Relaxed structures: Cd2GeSe4

In Cd2GeSe4, a fraction x of the Cd atoms was replaced by Zn. Every composition used one cell of 7 atoms with 2 of these sites, and the atoms and the lattice relaxed.

ZnCdGeSe4 (I-4), relaxed in r2SCAN (our DFT code):
{"group": "I-4", "cell": {"a": 5.958, "c": 10.479}, "sites": [["Cd", "2c", 0, 0.5, 0.25], ["Ge", "2a", 0, 0, 0], ["Se", "8g", 0.2301, 0.2584, 0.8884], ["Zn", "2d", 0, 0.5, 0.75]]}

ZnCdGeSe4 (I-4), relaxed in PBEsol (our DFT code):
{"group": "I-4", "cell": {"a": 5.859, "c": 10.464}, "sites": [["Cd", "2c", 0, 0.5, 0.25], ["Ge", "2a", 0, 0, 0], ["Se", "8g", 0.2353, 0.7371, 0.6098], ["Zn", "2d", 0, 0.5, 0.75]]}

ZnCdGeSe4 (I-4), relaxed in LDA (CP2K):
{"group": "I-4", "cell": {"a": 5.781, "c": 10.392}, "sites": [["Cd", "2c", 0, 0.5, 0.25], ["Ge", "2a", 0, 0, 0], ["Se", "8g", 0.2329, 0.7391, 0.6083], ["Zn", "2d", 0, 0.5, 0.75]]}

Zn2GeSe4 (I-42m), relaxed in r2SCAN (our DFT code):
{"group": "I-42m", "cell": {"a": 5.699, "c": 10.57}, "sites": [["Ge", "2a", 0, 0, 0], ["Se", "8i", 0.2485, 0.2485, 0.3833], ["Zn", "4d", 0, 0.5, 0.25]]}

Zn2GeSe4 (I-42m), relaxed in PBEsol (our DFT code):
{"group": "I-42m", "cell": {"a": 5.62, "c": 10.538}, "sites": [["Ge", "2a", 0, 0, 0], ["Se", "8i", 0.2422, 0.2422, 0.3848], ["Zn", "4d", 0, 0.5, 0.25]]}

Zn2GeSe4 (I-42m), relaxed in LDA (CP2K):
{"group": "I-42m", "cell": {"a": 5.553, "c": 10.46}, "sites": [["Ge", "2a", 0, 0, 0], ["Se", "8i", 0.2407, 0.2407, 0.3857], ["Zn", "4d", 0, 0.5, 0.25]]}
